Computed properties of RbNaWO4 (I-4)

RbNaWO4 was modelled from RbLiWO4 (I-4; itself a constructed crystal) by replacing Li by Na.

Method
We optimised the atoms and lattice with plane-wave PBEsol in VASP, keeping the symmetry. We then ran the hybrid HSE06 (VASP) on the result. For comparison we relaxed it with the machine-learned potential CHGNet 0.3.0 and r2SCAN (VASP).

Computing times, on virtual CPUs of a shared AMD EPYC server
Method | k-points | One run
PBEsol (VASP) | 6×6×6 | 54 s on 1 CPU
r2SCAN (VASP) | 6×6×6 | 5.8 min on 2 CPUs
OFR2 (VASP) | 6×6×6 | 2 min on 2 CPUs
DD-RSH-CAM (VASP) | 3×3×3 | 2.4 min on 8 CPUs
HSE06 (VASP) | 3×3×3 | 2.3 min on 8 CPUs
CHGNet 0.3.0 | n/a | under 1 s on 1 CPU
One run is the wall time to compute the 7-atom cell from scratch, at fixed geometry with those k-points, plus any analysis of its bands, orbitals and charges, which differs between methods. One run of DD-RSH-CAM (VASP) leaves out the run for its permittivity. Semilocal runs correct the energies, forces and stresses of HSE06 (VASP) for a coarse k-mesh, and a single run's time leaves them out.

Spin-orbit coupling is left out of the properties listed below, though the crystal holds W. The HSE06 k-mesh is coarse, which can put its gap about 0.05 eV off.

Structure
The crystal is tetragonal (I-4). Its primitive cell in fractional coordinates:
a, b, c = 5.736, 5.736, 5.736 Å; α, β, γ = 115.24°, 115.24°, 98.47°
Na 0.25 0.75 0.5
O 0.831 0.4981 0.0525
O 0.2216 0.169 0.6671
O 0.4455 0.7784 0.9475
O 0.5019 0.5545 0.3329
Rb 0 0 0
W 0.5 0.5 0

Rb has 8 O at 3.08 to 3.09 Å; Na has 4 O at 2.24 Å; W has 4 O at 1.79 Å.

Stability
At 0 K, PBEsol finds no imaginary vibration at the zone centre.

Properties
Property | Method and value
Band gap (eV) | PBEsol gives 4.81, HSE06 gives 6.42, r2SCAN gives 5.44
Formation energy (eV/atom) | PBEsol gives −2.158
Volume per atom (Å³) | PBEsol gives 20.19, CHGNet 0.3.0 gives 21.92, r2SCAN gives 20.16
Mean static permittivity | PBEsol gives 6.2
Bulk modulus (GPa) | PBEsol gives 15, CHGNet 0.3.0 gives 12
Harmonic-mean electron mass (m_e) | PBEsol gives 0.692, HSE06 gives 0.685
Long-wavelength refractive index | PBEsol gives 1.57

In PBEsol the gap is indirect; the valence edge is mainly O p. The hybrid DD-RSH-CAM in the program VASP disagrees on the band gap, giving 9.13 eV.